Relaxed structures from a DFT study of Se on As's site at the intrinsic stacking fault on (111) in InAs (F-43m)

They can include metastable forms, forms that only their symmetry keeps from distorting, and reference structures, such as a clean host or a free molecule. Many lattices were held, and may come from another functional. Learned potentials proposed many of the starting structures, and made any amorphous part.

A periodic cell with the fault and a point defect at one site (95 As, 96 In and 1 Se atoms, charge +1), relaxed in r2SCAN:
192
Lattice="13.0058 -7.5089 0 0 15.0178 0 0 0 28.3332" pbc="T T T"
As 6.507 -3.756 2.645
As 10.841 -3.755 2.644
As 0.002 0 2.645
As 4.337 -0.001 2.644
As 8.672 0 2.641
As 2.169 3.754 2.644
As 6.503 3.753 2.645
As 10.84 3.755 2.644
As 0.002 7.512 2.646
As 4.337 7.509 2.641
As 8.673 7.508 2.644
As 2.17 11.264 2.644
In 8.675 -5.007 3.524
In 2.17 -1.251 3.523
In 6.506 -1.251 3.52
In 10.84 -1.251 3.52
In 0.002 2.503 3.523
In 4.335 2.502 3.525
In 8.672 2.502 3.52
In 2.17 6.258 3.52
In 6.504 6.257 3.52
In 10.841 6.258 3.523
In 0.002 10.015 3.525
In 4.338 10.011 3.52
As 8.674 -5.006 6.185
As 2.171 -1.251 6.184
As 6.507 -1.251 6.179
As 10.84 -1.249 6.179
As 0.002 2.505 6.184
As 4.337 2.503 6.186
As 8.671 2.503 6.179
As 2.17 6.26 6.179
As 6.503 6.258 6.179
As 10.839 6.258 6.184
As 0.002 10.014 6.186
As 4.339 10.011 6.179
In 10.842 -6.257 7.057
In 4.342 -2.504 7.054
In 8.674 -2.5 7.058
In 2.169 1.252 7.057
In 6.506 1.25 7.058
In 10.838 1.253 7.058
In 0.002 5.011 7.053
In 4.336 5.008 7.058
In 8.669 5.005 7.054
In 2.172 8.762 7.058
In 6.505 8.759 7.058
In 0.003 12.517 7.057
As 10.823 -6.247 9.73
As 4.345 -2.507 9.712
As 8.669 -2.499 9.717
As 10.838 1.249 9.717
As 2.186 1.262 9.73
As 6.507 1.253 9.717
As 0.001 5.016 9.712
As 4.339 5.009 9.717
As 8.664 5.002 9.712
As 2.17 8.758 9.717
As 6.501 8.762 9.717
As 0.002 12.497 9.73
In 0.002 0.001 10.497
In 6.509 -3.756 10.608
In 10.842 -3.736 10.596
In 4.351 -0.01 10.597
In 8.672 0.001 10.608
In 10.824 3.749 10.596
In 2.167 3.773 10.597
In 6.5 3.753 10.609
In 0.001 7.515 10.609
In 4.337 7.51 10.608
In 8.658 7.499 10.596
In 2.186 11.258 10.596
As 6.506 -3.756 13.271
As 10.852 -3.739 13.261
Se 0 0 13.273
As 4.34 -0.019 13.262
As 8.67 0 13.272
As 2.153 3.769 13.261
As 6.499 3.753 13.272
As 10.818 3.759 13.261
As -0.001 7.514 13.271
As 4.335 7.509 13.272
As 8.665 7.49 13.261
As 2.187 11.268 13.261
In 10.743 -6.203 14.197
In 4.348 -2.511 14.188
In 8.668 -2.502 14.169
In 10.837 1.249 14.169
In 2.261 1.306 14.198
In 6.504 1.253 14.17
In -0.001 5.022 14.188
In 4.336 5.007 14.17
In 8.656 4.998 14.188
In 2.167 8.758 14.169
In 6.5 8.762 14.169
In -0.001 12.406 14.198
As 10.84 -6.26 16.836
As 4.338 -2.506 16.838
As 8.669 -2.503 16.826
As 2.164 1.249 16.836
As 6.502 1.251 16.827
As 10.837 1.25 16.826
As -0.001 5.01 16.838
As 4.335 5.006 16.826
As 8.666 5.003 16.838
As 2.167 8.759 16.826
As 6.501 8.76 16.826
As -0.001 12.517 16.837
In 6.508 -3.758 17.72
In 10.836 -3.745 17.719
In -0.001 0 17.722
In 4.344 -0.004 17.72
In 8.67 0 17.716
In 10.829 3.747 17.72
In 2.169 3.764 17.72
In 6.496 3.751 17.721
In -0.001 7.515 17.72
In 4.335 7.509 17.716
In 8.66 7.505 17.719
In 2.175 11.256 17.72
As 10.835 -3.758 20.366
As 4.333 0.001 20.367
As 8.669 -0.002 20.365
As 13.004 -0.002 20.368
As 2.168 3.751 20.367
As 6.502 3.753 20.368
As 10.839 3.752 20.367
As 4.334 7.507 20.365
As 8.67 7.51 20.366
As 13.004 7.507 20.366
As 2.164 11.261 20.367
As 6.501 11.262 20.368
In 6.502 -1.252 21.252
In 10.836 -1.253 21.251
In -0.001 2.504 21.251
In 4.336 2.503 21.255
In 8.67 2.501 21.252
In 2.167 6.256 21.251
In 6.501 6.257 21.251
In 10.835 6.255 21.251
In -0.001 10.009 21.255
In 4.334 10.01 21.251
In 8.668 10.012 21.255
In 2.168 13.764 21.251
As 6.502 -1.253 23.903
As 10.838 -1.253 23.903
As -0.001 2.501 23.902
As 4.334 2.501 23.905
As 8.67 2.501 23.903
As 2.167 6.256 23.903
As 6.502 6.256 23.903
As 10.838 6.256 23.902
As -0.001 10.01 23.905
As 4.334 10.011 23.903
As 8.67 10.01 23.904
As 2.166 13.765 23.902
In 8.67 -2.504 24.786
In 6.503 1.25 24.787
In 10.837 1.25 24.787
In 2.167 1.25 24.786
In 0 5.004 24.786
In 4.335 5.005 24.786
In 8.67 5.005 24.787
In 2.168 8.759 24.787
In 6.502 8.759 24.786
In 10.838 8.759 24.786
In 0 12.514 24.786
In 4.335 12.514 24.786
As 10.839 -6.259 27.439
As 4.337 -2.505 27.44
As 8.672 -2.504 27.44
As 2.168 1.25 27.44
As 6.503 1.25 27.44
As 10.839 1.251 27.44
As 0.001 5.006 27.44
As 4.336 5.005 27.44
As 8.67 5.004 27.441
As 2.168 8.76 27.44
As 6.504 8.759 27.44
As 0.001 12.514 27.44
In 6.505 -3.756 28.322
In 10.84 -3.756 28.32
In 0.001 -0.001 28.322
In 4.336 -0.001 28.32
In 8.672 -0.001 28.319
In 2.169 3.753 28.32
In 6.503 3.753 28.322
In 10.84 3.754 28.32
In 0.001 7.509 28.322
In 4.337 7.508 28.319
In 8.672 7.508 28.32
In 2.169 11.263 28.32

A periodic cell with the fault and a point defect at one site (95 As, 96 In and 1 Se atoms, charge +1), relaxed in r2SCAN:
192
Lattice="13.0058 -7.5089 0 0 15.0178 0 0 0 28.3332" pbc="T T T"
As 6.504 -3.754 2.647
As 10.838 -3.754 2.644
As 0.001 0 2.646
As 4.335 0 2.645
As 8.671 0 2.647
As 2.168 3.754 2.645
As 6.503 3.754 2.646
As 10.838 3.755 2.647
As 0.001 7.51 2.647
As 4.335 7.509 2.647
As 8.671 7.508 2.647
As 2.168 11.263 2.645
In 8.672 -5.006 3.527
In 2.168 -1.252 3.526
In 6.503 -1.251 3.526
In 10.839 -1.252 3.527
In 0 2.504 3.526
In 4.336 2.503 3.526
In 8.67 2.503 3.527
In 2.168 6.257 3.526
In 6.503 6.257 3.527
In 10.839 6.258 3.526
In 0.001 10.013 3.527
In 4.336 10.013 3.527
As 8.672 -5.007 6.183
As 2.168 -1.252 6.184
As 6.504 -1.251 6.182
As 10.84 -1.252 6.183
As 0 2.503 6.183
As 4.336 2.503 6.183
As 8.67 2.502 6.184
As 2.168 6.258 6.182
As 6.502 6.257 6.183
As 10.839 6.258 6.182
As 0.001 10.014 6.183
As 4.336 10.014 6.183
In 10.84 -6.258 7.062
In 4.337 -2.501 7.062
In 8.672 -2.503 7.059
In 2.169 1.252 7.059
In 6.503 1.25 7.062
In 10.839 1.252 7.06
In 0.003 5.006 7.062
In 4.334 5.006 7.062
In 8.671 5.006 7.059
In 2.169 8.761 7.059
In 6.504 8.761 7.06
In 0 12.516 7.062
As 10.838 -6.258 9.721
As 4.336 -2.502 9.721
As 8.67 -2.502 9.716
As 2.167 1.251 9.722
As 6.503 1.251 9.721
As 10.838 1.251 9.717
As 0.001 5.006 9.721
As 4.334 5.006 9.721
As 8.672 5.007 9.716
As 2.168 8.759 9.717
As 6.503 8.76 9.717
As -0.001 12.515 9.722
In 6.505 -3.755 10.601
In 10.837 -3.753 10.596
In 0.001 0 10.601
In 4.335 0.001 10.601
In 8.673 0 10.6
In 2.168 3.754 10.6
In 6.505 3.756 10.596
In 10.837 3.754 10.6
In 0 7.511 10.601
In 4.336 7.511 10.6
In 8.669 7.508 10.6
In 2.168 11.261 10.596
As 6.505 -3.756 13.267
As 10.83 -3.75 13.263
As 4.352 -0.01 13.281
As 8.674 -0.001 13.267
As 2.168 3.773 13.281
As 6.511 3.759 13.263
As 10.835 3.753 13.266
As 0 7.512 13.268
As 4.336 7.512 13.267
As 8.668 7.507 13.266
As 12.989 7.499 13.282
As 2.168 11.254 13.263
In 2.168 1.251 14.048
In 10.823 -6.247 14.147
In 12.989 -2.497 14.147
In 6.517 1.262 14.147
In 4.351 5.013 14.147
In 0.002 12.497 14.147
In 4.332 12.497 14.147
In 8.666 -2.5 14.158
In 10.838 1.251 14.156
In 8.675 5.008 14.158
In 2.168 8.755 14.158
In 6.503 8.76 14.156
As 10.832 -6.239 16.812
As 8.666 -2.5 16.821
As 12.987 -2.507 16.812
Se 2.167 1.251 16.821
As 6.509 1.27 16.812
As 10.838 1.252 16.82
As 4.355 5.002 16.812
As 8.675 5.009 16.821
As 2.168 8.755 16.821
As 6.503 8.76 16.82
As 0.013 12.5 16.812
As 4.322 12.501 16.812
In 6.506 -3.757 17.714
In 10.825 -3.746 17.73
In 4.428 -0.053 17.743
In 8.674 0 17.715
In 6.517 3.763 17.731
In 10.836 3.752 17.715
In 2.168 3.862 17.743
In -0.001 7.512 17.714
In 4.337 7.512 17.715
In 8.668 7.508 17.715
In 12.911 7.454 17.744
In 2.168 11.248 17.73
As 10.828 -3.749 20.373
As 0.011 0.007 20.375
As 4.323 0.007 20.374
As 8.668 0.003 20.364
As 13.004 -0.004 20.364
As 2.168 3.741 20.374
As 6.513 3.76 20.374
As 10.842 3.755 20.364
As 4.337 7.505 20.364
As 8.673 7.512 20.364
As 2.167 11.252 20.374
As 6.498 11.263 20.364
In 12.989 -4.996 21.26
In 6.506 -1.254 21.252
In 10.834 -1.245 21.258
In 4.352 2.512 21.26
In 8.679 2.503 21.259
In 13.002 2.497 21.258
In 2.167 6.261 21.252
In 6.507 6.264 21.259
In 10.835 6.255 21.253
In 4.339 10.005 21.258
In 8.663 10.011 21.259
In 2.168 13.747 21.26
As 8.668 -5.005 23.907
As 2.167 -1.252 23.907
As 10.836 -1.25 23.907
As 6.499 -1.25 23.901
As 0 2.503 23.907
As 4.336 2.503 23.907
As 8.673 2.504 23.907
As 2.167 6.253 23.901
As 6.505 6.259 23.907
As 10.842 6.259 23.902
As -0.001 10.009 23.907
As 4.336 10.009 23.907
In 10.836 -6.256 24.792
In 8.668 -2.501 24.79
In 13.004 -2.502 24.791
In 2.168 1.252 24.791
In 6.505 1.252 24.791
In 10.838 1.251 24.796
In 4.337 5.008 24.791
In 8.674 5.008 24.79
In 2.168 8.757 24.79
In 6.503 8.76 24.796
In 0 12.512 24.792
In 4.336 12.512 24.791
As 10.838 -6.258 27.442
As 4.335 -2.503 27.442
As 8.669 -2.502 27.441
As 2.167 1.251 27.441
As 6.503 1.251 27.442
As 10.838 1.251 27.446
As 0 5.006 27.442
As 4.335 5.006 27.442
As 8.672 5.006 27.441
As 2.168 8.758 27.441
As 6.503 8.76 27.446
As 0 12.515 27.442
In 6.503 -3.754 28.327
In 10.837 -3.754 28.324
In 0 0 28.326
In 4.335 0 28.325
In 8.67 0 28.327
In 2.168 3.754 28.325
In 6.504 3.755 28.325
In 10.838 3.755 28.327
In 0.001 7.509 28.327
In 4.335 7.509 28.327
In 8.671 7.509 28.327
In 2.168 11.262 28.324

A periodic cell with the fault and a point defect at one site (95 As, 96 In and 1 Se atoms, charge +1), relaxed in r2SCAN:
192
Lattice="13.0058 -7.5089 0 0 15.0178 0 0 0 28.3332" pbc="T T T"
As 6.505 -3.756 2.64
As 10.84 -3.755 2.645
As -0.001 -0.001 2.644
As 4.337 -0.001 2.643
As 8.673 0 2.639
As 2.168 3.756 2.643
As 6.502 3.754 2.647
As 10.837 3.753 2.64
As 0 7.511 2.64
As 4.336 7.511 2.639
As 8.669 7.509 2.64
As 2.168 11.265 2.645
In 8.672 -5.008 3.519
In 6.507 -1.253 3.513
In 10.84 -1.25 3.519
In 2.168 -1.249 3.517
In 0.003 2.502 3.517
In 4.334 2.502 3.517
In 8.672 2.501 3.519
In 2.168 6.262 3.513
In 6.502 6.259 3.519
In 10.835 6.255 3.514
In -0.001 10.013 3.519
In 4.338 10.013 3.519
As 8.669 -5.006 6.179
As 12.991 -4.997 6.189
As 6.513 -1.257 6.173
As 10.838 -1.249 6.179
As 4.351 2.512 6.189
As 8.673 2.502 6.179
As 2.168 6.27 6.174
As 6.503 6.26 6.179
As 10.828 6.252 6.174
As -0.001 10.011 6.179
As 4.337 10.011 6.178
As 2.168 13.749 6.189
In 2.168 1.252 6.956
In 4.353 -2.507 7.053
In 8.679 -2.507 7.065
In 6.515 1.239 7.053
In 10.839 1.252 7.064
In 0.006 5.023 7.053
In 4.33 5.023 7.053
In 8.663 5.002 7.065
In 12.989 5.002 7.053
In 10.826 8.748 7.053
In 2.169 8.77 7.065
In 6.503 8.761 7.064
As 10.832 -6.241 9.71
As 8.667 -2.501 9.72
As 12.988 -2.506 9.71
Se 2.167 1.251 9.724
As 6.508 1.268 9.71
As 10.838 1.252 9.72
As 4.352 5.002 9.71
As 8.674 5.008 9.72
As 2.167 8.756 9.72
As 6.503 8.76 9.72
As 0.011 12.501 9.71
As 4.324 12.502 9.71
In 6.506 -3.756 10.62
In 10.825 -3.747 10.633
In 8.673 -0.001 10.62
In 6.515 3.762 10.633
In 10.835 3.753 10.62
In 0 7.512 10.62
In 4.335 7.512 10.62
In 8.668 7.507 10.62
In 2.168 11.249 10.633
In 4.428 -0.054 10.651
In 2.167 3.862 10.651
In 12.912 7.455 10.652
As 6.503 -3.755 13.276
As 10.834 -3.753 13.284
As 0.002 0.001 13.29
As 4.331 0.001 13.289
As 8.67 0 13.276
As 2.167 3.751 13.289
As 6.505 3.756 13.284
As 10.836 3.754 13.276
As -0.001 7.509 13.276
As 4.334 7.509 13.276
As 8.669 7.508 13.276
As 2.167 11.259 13.284
In 8.664 -2.5 14.175
In 12.996 -2.497 14.174
In 2.167 1.251 14.181
In 6.512 1.255 14.174
In 10.837 1.251 14.171
In 4.342 5.012 14.174
In 8.674 5.008 14.175
In 13.003 4.994 14.174
In 2.166 8.754 14.175
In 6.502 8.76 14.171
In 10.827 8.764 14.174
In 4.335 12.504 14.174
As 10.838 -6.258 16.829
As 4.336 -2.502 16.829
As 8.67 -2.503 16.83
As 2.168 1.252 16.832
As 6.503 1.251 16.829
As 10.838 1.252 16.828
As 0.001 5.006 16.829
As 4.334 5.007 16.829
As 8.671 5.006 16.831
As 2.168 8.76 16.83
As 6.503 8.76 16.828
As -0.001 12.515 16.829
In 6.504 -3.755 17.715
In 10.838 -3.754 17.713
In 4.338 -0.001 17.716
In 8.672 0 17.715
In 2.168 3.757 17.716
In 6.503 3.755 17.713
In 10.838 3.754 17.715
In 0 7.51 17.715
In 4.336 7.51 17.715
In 8.67 7.509 17.715
In 13.004 7.508 17.716
In 2.168 11.264 17.713
As 6.503 -3.754 20.365
As 10.838 -3.754 20.363
As 0 0 20.366
As 4.335 0 20.366
As 8.67 0 20.365
As 2.168 3.754 20.366
As 6.503 3.754 20.364
As 10.839 3.754 20.366
As 0 7.509 20.365
As 4.336 7.509 20.365
As 8.671 7.509 20.366
As 2.168 11.263 20.363
In 8.671 -5.005 21.247
In 2.168 -1.252 21.248
In 6.504 -1.251 21.248
In 10.838 -1.252 21.247
In 0 2.504 21.248
In 4.336 2.503 21.248
In 8.671 2.503 21.248
In 2.168 6.258 21.248
In 6.503 6.257 21.248
In 10.838 6.257 21.248
In 0.001 10.012 21.247
In 4.335 10.012 21.247
As 8.671 -5.006 23.901
As 2.168 -1.251 23.901
As 6.504 -1.252 23.902
As 10.839 -1.252 23.901
As 0 2.503 23.901
As 4.336 2.503 23.902
As 8.67 2.503 23.901
As 2.168 6.258 23.902
As 6.503 6.257 23.901
As 10.838 6.257 23.902
As 0.001 10.012 23.901
As 4.336 10.013 23.901
In 10.839 -6.257 24.782
In 4.336 -2.502 24.782
In 8.673 -2.503 24.782
In 2.169 1.252 24.781
In 6.503 1.251 24.782
In 10.839 1.252 24.78
In 0.001 5.006 24.782
In 4.336 5.006 24.782
In 8.671 5.006 24.783
In 2.169 8.762 24.782
In 6.504 8.76 24.78
In 0.001 12.515 24.782
As 10.839 -6.258 27.439
As 4.337 -2.503 27.439
As 8.674 -2.504 27.439
As 2.168 1.252 27.438
As 6.504 1.252 27.439
As 10.839 1.252 27.436
As 0.001 5.007 27.439
As 4.336 5.006 27.439
As 8.669 5.005 27.439
As 2.168 8.763 27.439
As 6.504 8.761 27.436
As 0 12.516 27.439
In 6.505 -3.755 28.315
In 10.842 -3.755 28.318
In 0.001 0.001 28.316
In 4.336 0.001 28.315
In 8.673 0 28.314
In 2.169 3.754 28.315
In 6.502 3.754 28.32
In 10.838 3.754 28.315
In 0.001 7.511 28.315
In 4.336 7.51 28.314
In 8.671 7.509 28.315
In 2.169 11.267 28.318

A periodic cell with the fault and a point defect at one site (95 As, 96 In and 1 Se atoms, charge +1), relaxed in r2SCAN:
192
Lattice="13.0058 -7.5089 0 0 15.0178 0 0 0 28.3332" pbc="T T T"
As 6.499 -3.752 2.643
As 10.822 -3.757 2.633
Se 0 0.001 2.647
As 4.34 0.017 2.633
As 8.67 0.001 2.642
As 10.849 3.743 2.633
As 2.184 3.752 2.633
As 6.507 3.757 2.643
As 0 7.505 2.643
As 4.336 7.51 2.642
As 8.666 7.526 2.633
As 2.157 11.252 2.633
In 8.659 -4.998 3.549
In 6.506 -1.252 3.538
In 10.838 -1.247 3.538
In 4.348 2.511 3.55
In 8.668 2.502 3.538
In 2.169 6.261 3.538
In 6.5 6.257 3.538
In 0 9.998 3.549
In 4.338 10.011 3.538
In 2.259 -1.304 3.57
In 0 2.611 3.571
In 10.746 6.205 3.572
As 8.661 -4.999 6.195
As 10.837 -1.254 6.187
As 2.156 -1.244 6.202
As 6.501 -1.248 6.188
As 0 2.49 6.202
As 4.344 2.509 6.195
As 8.674 2.504 6.188
As 2.169 6.255 6.187
As 6.505 6.261 6.188
As 10.85 6.265 6.203
As 0 10.002 6.195
As 4.332 10.013 6.188
In 10.821 -6.246 7.085
In 4.339 -2.504 7.077
In 8.668 -2.496 7.081
In 10.835 1.247 7.081
In 2.185 1.262 7.085
In 6.51 1.252 7.081
In 0 5.012 7.077
In 4.338 5.013 7.081
In 8.667 5.005 7.077
In 2.171 8.756 7.081
In 6.496 8.761 7.081
In 0.001 12.496 7.086
As 10.837 -6.256 9.731
As 4.332 -2.5 9.725
As 8.669 -2.501 9.729
As 2.168 1.253 9.73
As 6.504 1.253 9.729
As 10.837 1.25 9.729
As 0 5.003 9.725
As 4.337 5.008 9.729
As 8.673 5.009 9.725
As 2.168 8.759 9.729
As 6.501 8.762 9.729
As 0 12.515 9.731
In 6.501 -3.752 10.617
In 10.836 -3.752 10.619
In 0 0.001 10.619
In 4.337 0.002 10.619
In 8.671 0.001 10.622
In 2.169 3.757 10.619
In 6.505 3.756 10.617
In 10.838 3.753 10.619
In 0 7.508 10.617
In 4.335 7.51 10.622
In 8.668 7.511 10.619
In 2.168 11.262 10.619
As 6.502 -3.753 13.275
As 10.838 -3.754 13.276
As -0.001 0.001 13.276
As 4.335 0 13.277
As 8.67 0.001 13.279
As 2.167 3.755 13.276
As 6.503 3.755 13.275
As 10.837 3.755 13.276
As -0.001 7.509 13.275
As 4.335 7.509 13.279
As 8.67 7.509 13.276
As 2.167 11.264 13.277
In 10.837 -6.257 14.163
In 4.334 -2.503 14.165
In 8.669 -2.503 14.164
In 2.167 1.252 14.163
In 6.502 1.252 14.163
In 10.838 1.252 14.163
In -0.001 5.006 14.165
In 4.334 5.006 14.163
In 8.669 5.006 14.165
In 2.166 8.761 14.163
In 6.502 8.761 14.163
In -0.001 12.515 14.163
As 10.838 -6.256 16.824
As 4.336 -2.502 16.826
As 8.671 -2.503 16.824
As 2.168 1.252 16.824
As 6.502 1.252 16.824
As 10.839 1.253 16.824
As 0 5.008 16.826
As 4.335 5.006 16.824
As 8.67 5.007 16.826
As 2.168 8.762 16.824
As 6.504 8.761 16.824
As 0 12.516 16.824
In 6.505 -3.754 17.705
In 10.839 -3.754 17.704
In 0 0.001 17.704
In 4.335 0.001 17.704
In 8.671 0.001 17.702
In 2.168 3.755 17.704
In 6.502 3.755 17.705
In 10.839 3.756 17.704
In 0.001 7.511 17.705
In 4.336 7.51 17.701
In 8.671 7.51 17.704
In 2.168 11.265 17.704
As 6.505 -3.755 20.361
As 10.839 -3.754 20.36
As 0 0.001 20.36
As 4.335 0 20.36
As 8.671 0.001 20.357
As 2.167 3.755 20.36
As 6.501 3.754 20.361
As 10.838 3.755 20.36
As 0 7.512 20.361
As 4.335 7.509 20.357
As 8.671 7.509 20.36
As 2.168 11.264 20.36
In 8.673 -5.007 21.24
In 2.168 -1.25 21.237
In 6.504 -1.251 21.236
In 10.838 -1.25 21.236
In 0 2.504 21.238
In 4.333 2.502 21.24
In 8.67 2.503 21.236
In 2.168 6.259 21.236
In 6.502 6.258 21.236
In 10.839 6.258 21.237
In 0 10.015 21.24
In 4.336 10.012 21.236
As 8.672 -5.006 23.901
As 2.169 -1.252 23.898
As 6.505 -1.252 23.894
As 10.838 -1.249 23.894
As 0 2.505 23.898
As 4.334 2.503 23.901
As 8.669 2.502 23.894
As 2.169 6.26 23.894
As 6.501 6.257 23.894
As 10.837 6.257 23.898
As 0 10.014 23.901
As 4.337 10.011 23.894
In 10.84 -6.258 24.772
In 4.34 -2.505 24.768
In 8.673 -2.501 24.774
In 6.503 1.25 24.774
In 2.166 1.251 24.772
In 10.837 1.253 24.774
In 0.001 5.011 24.768
In 4.334 5.008 24.774
In 8.667 5.004 24.768
In 2.17 8.762 24.774
In 6.504 8.759 24.774
In 0.001 12.518 24.772
As 10.824 -6.248 27.444
As 4.345 -2.508 27.428
As 8.67 -2.5 27.434
As 2.183 1.261 27.444
As 6.505 1.252 27.434
As 10.837 1.251 27.434
As 0 5.019 27.428
As 4.336 5.008 27.434
As 8.661 5.001 27.428
As 2.17 8.76 27.434
As 6.502 8.761 27.434
As 0 12.498 27.444
In 0.001 0.001 28.211
In 6.511 -3.758 28.32
In 10.844 -3.737 28.308
In 4.348 -0.012 28.309
In 8.671 0.001 28.319
In 2.163 3.772 28.308
In 6.496 3.751 28.321
In 10.821 3.752 28.308
In 0.001 7.519 28.321
In 4.336 7.51 28.318
In 8.659 7.497 28.308
In 2.185 11.26 28.308

A periodic cell with the fault and a point defect at one site (95 As, 96 In and 1 Se atoms, charge +1), relaxed in r2SCAN:
192
Lattice="13.0058 -7.5089 0 0 15.0178 0 0 0 28.3332" pbc="T T T"
In 6.506 -3.756 0
In 10.826 -3.747 0.01
In 4.427 -0.053 0.03
In 8.674 -0.001 -0.002
In 6.516 3.762 0.011
In 10.836 3.752 -0.002
In 2.168 3.863 0.031
In -0.001 7.513 0
In 4.336 7.512 -0.002
In 8.667 7.508 -0.002
In 12.912 7.455 0.031
In 2.168 11.249 0.01
As 8.668 0.004 2.648
As 13.004 -0.003 2.649
As 10.842 3.755 2.648
As 4.337 7.506 2.648
As 8.673 7.512 2.648
As 6.499 11.264 2.649
As 10.829 -3.749 2.655
As 0.012 0.007 2.662
As 4.324 0.007 2.661
As 2.168 3.741 2.662
As 6.511 3.759 2.656
As 2.168 11.253 2.655
In 12.989 -4.996 3.546
In 6.507 -1.253 3.537
In 10.835 -1.245 3.543
In 4.352 2.512 3.547
In 8.677 2.503 3.543
In 13.003 2.498 3.543
In 2.168 6.262 3.538
In 6.507 6.263 3.542
In 10.834 6.255 3.537
In 4.339 10.006 3.543
In 8.664 10.012 3.543
In 2.168 13.747 3.546
As 8.669 -5.005 6.191
As 2.168 -1.252 6.192
As 6.5 -1.249 6.187
As 10.837 -1.25 6.191
As 0 2.503 6.192
As 4.336 2.504 6.193
As 8.673 2.504 6.191
As 2.168 6.254 6.187
As 6.505 6.259 6.191
As 10.842 6.26 6.187
As 0 10.01 6.191
As 4.336 10.01 6.191
In 10.836 -6.256 7.076
In 4.336 -2.505 7.076
In 8.669 -2.501 7.074
In 2.168 1.252 7.076
In 6.506 1.252 7.076
In 10.839 1.252 7.079
In -0.001 5.008 7.076
In 4.338 5.009 7.076
In 8.674 5.008 7.074
In 2.169 8.759 7.074
In 6.504 8.76 7.079
In 0 12.512 7.076
As 10.838 -6.257 9.726
As 4.336 -2.503 9.726
As 8.67 -2.502 9.725
As 2.168 1.252 9.725
As 6.504 1.252 9.726
As 10.839 1.252 9.729
As 0 5.006 9.726
As 4.336 5.007 9.726
As 8.672 5.007 9.725
As 2.168 8.76 9.725
As 6.503 8.761 9.729
As 0 12.515 9.726
In 6.504 -3.754 10.615
In 10.838 -3.754 10.612
In 0.001 0.001 10.614
In 4.336 0.001 10.613
In 8.671 0 10.615
In 2.168 3.755 10.613
In 6.504 3.755 10.613
In 10.839 3.755 10.615
In 0.001 7.509 10.615
In 4.336 7.509 10.615
In 8.672 7.509 10.615
In 2.168 11.263 10.612
As 6.503 -3.754 13.276
As 10.838 -3.754 13.273
As 0 0 13.274
As 4.335 0 13.274
As 8.67 0 13.275
As 2.167 3.755 13.274
As 6.503 3.755 13.273
As 10.838 3.755 13.275
As 0.001 7.509 13.276
As 4.334 7.509 13.275
As 8.671 7.509 13.275
As 2.167 11.264 13.273
In 10.838 -6.257 14.159
In 4.334 -2.503 14.159
In 8.671 -2.504 14.16
In 2.167 1.252 14.158
In 6.502 1.252 14.159
In 10.837 1.252 14.158
In -0.001 5.005 14.159
In 4.335 5.006 14.159
In 8.669 5.006 14.16
In 2.167 8.762 14.16
In 6.502 8.76 14.158
In 0 12.515 14.159
As 10.839 -6.257 16.823
As 4.336 -2.502 16.823
As 8.673 -2.504 16.824
As 2.168 1.252 16.822
As 6.503 1.252 16.823
As 10.839 1.252 16.821
As 0.001 5.007 16.823
As 4.335 5.007 16.823
As 8.669 5.005 16.823
As 2.168 8.763 16.824
As 6.503 8.761 16.821
As 0 12.516 16.823
In 6.504 -3.754 17.698
In 10.841 -3.755 17.702
In 0.001 0.001 17.699
In 4.336 0.001 17.699
In 8.672 0 17.698
In 2.168 3.755 17.699
In 6.502 3.754 17.702
In 10.838 3.755 17.698
In 0.001 7.511 17.698
In 4.336 7.511 17.698
In 8.67 7.509 17.697
In 2.168 11.267 17.702
As 13.004 -7.509 20.359
As 6.504 -3.756 20.356
As 10.839 -3.755 20.361
As 4.336 0 20.358
As 8.673 0 20.355
As 2.168 3.756 20.359
As 6.502 3.754 20.361
As 10.837 3.753 20.355
As -0.001 7.511 20.356
As 4.336 7.511 20.355
As 8.668 7.509 20.355
As 2.168 11.265 20.361
In 8.671 -5.007 21.235
In 6.507 -1.253 21.229
In 10.84 -1.25 21.235
In 2.168 -1.249 21.232
In 0.002 2.503 21.233
In 4.334 2.502 21.231
In 8.671 2.502 21.234
In 2.168 6.262 21.229
In 6.502 6.259 21.234
In 10.834 6.256 21.229
In -0.001 10.013 21.235
In 4.337 10.013 21.235
As 8.669 -5.006 23.894
As 12.991 -4.997 23.905
As 6.512 -1.257 23.889
As 10.837 -1.249 23.894
As 4.351 2.512 23.903
As 8.673 2.503 23.894
As 2.167 6.269 23.889
As 6.503 6.26 23.894
As 10.828 6.252 23.889
As -0.001 10.011 23.894
As 4.337 10.011 23.894
As 2.167 13.749 23.904
In 2.169 1.252 24.672
In 4.352 -2.507 24.769
In 8.678 -2.506 24.781
In 6.515 1.239 24.769
In 10.838 1.252 24.78
In 0.005 5.023 24.769
In 4.33 5.023 24.769
In 8.663 5.002 24.781
In 12.989 5.002 24.768
In 10.826 8.748 24.769
In 2.168 8.769 24.781
In 6.503 8.761 24.78
As 10.832 -6.241 27.426
As 8.666 -2.5 27.437
As 12.989 -2.506 27.427
Se 2.168 1.252 27.439
As 6.508 1.268 27.426
As 10.838 1.252 27.436
As 4.352 5.003 27.426
As 8.675 5.009 27.437
As 2.168 8.756 27.437
As 6.503 8.761 27.436
As 0.011 12.502 27.426
As 4.324 12.502 27.427
